Relaxed surfaces of MgTiO3 (R-3)

Miller indices refer to the conventional cell with roughly a = 5.1 Å, c = 13.9 Å. A slab's termination, or an adsorbate's site, needn't be the most stable one. Unless it was free, the lattice is the bulk crystal's, which may come from another functional.

A (0001) slab (10 Mg, 30 O and 10 Ti atoms), relaxed in r2SCAN with the first 20 atoms held:
50
Lattice="5.0537 0 0 -2.5269 4.3767 0 0 0 37.241" pbc="T T F"
Ti 0 0 14.309
O 1.677 0.168 15.104
O 4.07 1.368 15.104
O 1.834 2.841 15.104
Mg 0 2.918 16.012
Mg 2.527 1.459 16.603
O 0.693 1.536 17.51
O -1.543 3.008 17.51
O 0.85 4.209 17.51
Ti 0 0 18.306
Ti 0 2.918 18.935
O -0.693 1.382 19.731
O 1.677 3.086 19.731
O -0.984 4.286 19.731
Mg 2.527 1.459 20.638
Mg 0 0 21.229
O 3.22 0.077 22.137
O 0.984 1.549 22.137
O 3.377 2.75 22.137
Ti 0 2.918 22.932
Mg 0 0 7.968
O 3.189 0.045 8.253
O 0.971 1.592 8.253
O 3.42 2.739 8.253
Ti 0 2.918 9.08
Ti 2.527 1.459 9.574
O -0.851 1.594 10.451
O 1.571 2.843 10.451
O -0.721 4.316 10.451
Mg 0 0 11.411
Mg 0 2.918 11.958
O 3.507 0.086 12.882
O 0.848 1.296 12.882
O 3.226 2.994 12.882
Ti 2.527 1.459 13.673
Ti 2.527 1.459 23.568
O -0.848 1.621 24.359
O 1.546 2.832 24.359
O -0.699 4.3 24.359
Mg 0 0 25.283
Mg 0 2.918 25.83
O 3.482 0.075 26.79
O 0.851 1.323 26.79
O 3.247 2.978 26.79
Ti 2.527 1.459 27.667
Ti 0 0 28.161
O 1.633 0.179 28.988
O 4.082 1.325 28.988
O 1.865 2.873 28.988
Mg 0 2.918 29.273
